Relaxed structures: amorphous SiO2/HfO2 with an oxide layer of 50% Eu and 50% Sr

Each slab has the added oxide between SiO2 below and HfO2 above. Learned potentials melted, quenched and relaxed it. DFT then relaxed only its middle, for up to 12 steps.

A slab (Eu4Hf24O106Si24Sr4), relaxed in r2SCAN:
162
Lattice="10.5 0 0 0 10.5 0 0 0 29" pbc="T T F"
O 7.371 4.934 5.187
O 4.651 5.591 5.159
O 1.428 1.684 5.434
O 9.384 2.866 5.429
O 2.756 3.813 5.395
O 6.246 7.569 5.373
O 9.777 0.232 5.698
Si 6.162 5.963 5.676
O 4.251 1.66 5.861
Si 10.389 1.69 6.002
O 6.855 2.518 6.039
Si 8.045 3.649 6.015
Si 3.29 5.213 5.978
O 2.093 6.323 5.99
O 6.211 10.37 6
Si 2.782 2.344 6.083
O 8.3 8.687 6.147
O 0.492 8.458 6.337
Si 6.706 8.83 6.319
Si 5.757 1.38 6.474
Si 9.676 9.382 6.582
Si 1.117 7.121 7.028
O 6.214 5.723 7.281
O 8.59 4.231 7.455
O 3.717 4.89 7.508
O 10.267 6.33 7.514
O 10.495 1.789 7.634
O 2.528 2.356 7.702
O 6.161 8.542 7.816
O 5.701 1.542 8.087
O 9.468 9.701 8.153
O 0.676 4.146 8.319
Si 9.78 4.975 8.28
Si 5.046 5.304 8.313
O 2.06 7.514 8.3
Si 1.121 2.605 8.476
O 4.66 6.676 9.061
Si 5.268 8.146 9.107
O 3.893 9.037 9.446
Si 6.425 1.672 9.495
O 5.368 4.257 9.498
Si 2.33 8.417 9.633
O 9.259 5.398 9.717
O 1.076 9.458 9.671
Si 9.963 9.654 9.68
O 7.825 2.489 9.804
O 1.329 2.259 10.009
O 7.073 0.284 10.13
O 6.254 8.217 10.372
O 9.011 8.55 10.393
O 9.712 0.557 10.461
O 5.293 1.998 10.602
Si 8.308 1.241 10.826
Si 4.963 3.583 10.968
O 2.305 7.745 11.11
O 3.344 3.531 11.191
Si 7.663 8.121 11.233
Si 2.281 2.274 11.325
Si 9.274 5.694 11.301
O 2.945 0.822 11.586
O 7.933 6.566 11.618
Sr 5.121 10.148 11.744
O 0.077 6.567 11.753
O 9.306 4.332 12.127
O 5.848 4.021 12.205
O 8.084 1.507 12.376
Si 1.209 7.598 12.367
O 7.327 9.028 12.485
O 1.383 2.443 12.666
O 0.65 9.058 12.845
Eu 7.688 3.526 13.433
Eu 1.838 0.356 13.478
O 1.826 6.787 13.608
Sr 0.776 4.543 13.665
O 3.78 9.739 13.669
Sr 8.501 10.057 14.149
O 9.076 5.091 14.798
O 5.912 0.158 15.084
O 8.607 1.911 15.078
Si 4.339 10.265 15.089
O 3.369 1.139 15.318
O 6.335 3.42 15.313
O 3.175 4.492 15.476
O 6.379 6.238 15.482
O 0.765 2.737 15.586
Sr 2.346 7.078 15.84
O 10.418 0.292 15.967
Si 9.929 1.869 16.024
Hf 5.106 4.76 15.97
Hf 8.259 6.319 15.969
O 9.056 8.188 16.074
O 3.799 9.116 16.142
Hf 2.66 2.71 16.471
Eu 6.65 1.63 16.615
O 4.575 3.16 17.252
O 9.422 2.57 17.451
O 0.967 5.86 17.518
Hf 9.869 9.362 17.468
O 1.364 8.836 17.622
O 8.412 0.224 17.786
O 4.99 0.297 17.763
O 2.157 1.03 17.771
O 8.621 5.48 17.775
O 5.11 5.618 17.848
Hf 3.186 9.772 17.955
O 1.785 3.443 18.17
Hf 10.429 4.299 18.257
O 6.527 2.505 18.937
O 3.562 7.993 18.922
O 9.705 7.983 18.974
Hf 5.033 3.979 19.14
O 6.828 7.75 19.143
Eu 1.357 7.121 19.276
Hf 8.838 1.344 19.423
Hf 1.77 1.877 19.548
Hf 8.374 6.596 19.483
Hf 5.105 6.891 19.478
Hf 5.272 0.989 19.565
O 3.769 2.552 19.738
O 10.385 2.778 19.746
O 10.431 0.207 19.76
O 3.363 0.043 19.942
O 10.268 5.45 19.929
O 6.677 5.243 19.979
O 3.7 5.341 19.989
O 7.035 0.206 20.06
O 1.663 1.32 21.599
O 5.158 1.318 21.593
O 8.667 1.321 21.591
O 1.664 6.568 21.596
O 5.161 6.569 21.596
O 8.664 6.572 21.593
O 1.662 4.046 21.789
O 5.159 4.048 21.785
O 8.66 4.05 21.786
O 1.664 9.295 21.787
O 5.16 9.297 21.791
O 8.663 9.301 21.787
Hf 3.41 5.167 22.08
Hf 6.91 5.166 22.079
Hf 10.411 5.166 22.079
Hf 3.411 10.416 22.084
Hf 6.911 10.415 22.078
Hf 10.415 10.417 22.08
Hf 1.661 2.582 23.181
Hf 5.159 2.581 23.174
Hf 8.661 2.58 23.174
Hf 1.661 7.831 23.178
Hf 5.161 7.83 23.179
Hf 8.662 7.833 23.175
O 6.912 1.291 23.544
O 6.913 6.542 23.547
O 10.412 6.543 23.547
O 3.412 1.293 23.553
O 10.411 1.292 23.551
O 3.411 3.734 23.607
O 6.908 3.731 23.6
O 10.409 3.733 23.604
O 3.411 6.542 23.551
O 3.41 8.983 23.611
O 6.912 8.982 23.604
O 10.412 8.985 23.605

A slab (Eu4Hf24O106Si24Sr4), relaxed in r2SCAN:
162
Lattice="10.5 0 0 0 10.5 0 0 0 29" pbc="T T F"
O 0.847 8.879 5.035
O 0.932 1.259 5.251
O 0.265 6.257 5.362
O 2.784 7.264 5.377
Si 1.23 7.497 5.805
Si 0.783 10.255 5.886
O 1.045 3.868 5.956
O 8.918 4.305 6.024
O 5.348 8.243 5.987
O 4.71 5.647 6.115
Si 4.135 7.156 6.234
Si 10.377 4.962 6.269
Si 1.398 2.364 6.38
O 9.794 10.191 6.483
O 8.168 1.87 6.606
O 2.973 2.084 6.681
O 4.761 0.127 6.772
O 6.418 3.913 6.802
O 2.071 10.156 6.904
Si 7.937 3.423 6.979
O 7.31 9.97 6.987
Si 5.804 9.42 7.056
Si 8.584 0.428 7.23
Si 3.33 0.616 7.311
Si 5.347 4.935 7.431
O 1.03 7.616 7.435
O 0.608 2.029 7.761
O 10.328 5.417 7.831
O 3.703 7.353 7.793
O 4.253 4.157 8.34
O 5.888 6.121 8.453
O 8.192 3.64 8.553
Si 0.256 6.779 8.6
O 5.713 8.797 8.559
O 9.165 0.664 8.751
Si 4.938 7.411 8.85
O 3.46 0.611 8.918
O 9.555 7.858 9.082
Si 0.018 1.503 9.211
Sr 1.776 9.112 9.667
O 10.151 2.848 10.021
Si 4.065 3.976 9.989
O 1.074 6.601 9.964
O 0.883 0.575 10.131
Si 8.598 3.296 10.084
O 4.511 7.632 10.347
O 5.706 0.612 10.417
Si 4.143 0.87 10.361
O 2.917 5.051 10.352
O 8 9.836 10.447
O 3.694 2.439 10.526
Si 8.796 8.436 10.454
O 7.752 2.041 10.624
O 5.366 4.4 10.823
O 8.5 4.588 11.004
Si 7.184 0.614 11.132
Si 2.077 6.13 11.224
O 3.513 10.085 11.242
O 7.852 7.378 11.265
O 2.567 7.667 11.684
O 9.963 8.402 11.659
Si 4.023 8.472 11.679
Si 5.38 4.44 12.494
Si 8.27 4.689 12.63
O 1.574 5.442 12.573
Si 8.845 7.467 12.614
O 7.222 0.516 12.721
O 5.035 8.547 12.832
O 6.744 5.225 12.855
O 5.364 2.909 12.998
O 4.095 5.307 12.979
O 9.223 5.964 13.082
O 8.479 3.273 13.318
Sr 9.678 0.183 13.582
O 8.506 8.406 13.837
Sr 3.396 1.526 13.948
Si 2.677 5.255 13.857
Hf 6.904 2.287 14.378
O 2.553 3.817 14.564
Eu 6.229 9.169 14.634
O 2.533 6.466 14.888
O 5.484 0.994 15.049
O 0.788 10.164 15.237
O 8.32 1.163 15.264
O 6.478 3.804 15.451
O 4.108 9.496 15.569
O 5.792 7.377 15.966
Sr 10 7.596 16.026
O 2.834 1.52 16.206
O 7.895 9.141 16.34
Eu 3.68 7.51 16.529
Hf 4.582 0.451 16.915
Eu 2.681 3.853 16.927
O 8.139 6.389 16.855
Hf 1.297 0.41 16.97
Hf 6.741 4.974 17.039
Hf 8.467 0.413 17.119
O 10.243 1.708 17.279
O 4.389 5.248 17.362
O 6.535 0.8 17.474
O 1.081 5.54 17.482
Hf 6.93 7.897 17.697
O 10.274 9.577 17.725
O 4.434 2.347 18.048
O 5.164 9.062 17.999
O 7.605 3.658 18.13
O 2.808 9.983 18.053
O 6.288 6.212 18.628
O 1.777 2.158 18.71
O 2.928 7.183 19.01
O 8.591 1.072 19.115
O 7.965 8.863 19.061
Eu 6.619 2.152 19.282
Hf 10.29 2.237 19.273
O 2.782 4.482 19.444
Hf 1.187 5.803 19.365
Hf 4.502 5.788 19.461
Hf 3.95 9.142 19.593
Hf 3.472 2.518 19.733
Hf 9.73 9.284 19.651
O 0.12 4.115 20.019
O 0.169 7.537 20.019
O 4.723 0.601 20.061
O 5.165 3.895 20.134
O 0.289 0.491 20.173
O 5.091 7.632 20.225
O 3.934 2.308 21.747
O 9.181 2.306 21.744
O 3.929 5.8 21.749
O 9.181 9.297 21.749
O 9.178 5.8 21.751
O 3.932 9.299 21.75
O 1.206 2.302 21.944
O 6.458 2.301 21.939
O 6.455 5.8 21.946
O 1.206 9.299 21.947
O 6.456 9.3 21.944
O 1.204 5.801 21.952
Hf 0.094 0.551 22.231
Hf 5.344 0.551 22.233
Hf 0.091 4.051 22.236
Hf 5.341 4.05 22.232
Hf 5.341 7.548 22.233
Hf 0.091 7.55 22.239
Hf 2.679 2.301 23.331
Hf 7.928 2.301 23.328
Hf 2.678 5.799 23.336
Hf 7.926 5.799 23.334
Hf 2.677 9.299 23.334
Hf 7.926 9.299 23.332
O 3.972 0.553 23.703
O 9.22 0.553 23.698
O 9.22 4.049 23.708
O 3.969 4.05 23.706
O 3.969 7.55 23.704
O 9.219 7.55 23.709
O 1.531 0.551 23.757
O 6.781 0.552 23.757
O 1.529 4.049 23.763
O 6.779 4.049 23.757
O 1.529 7.553 23.767
O 6.778 7.551 23.76
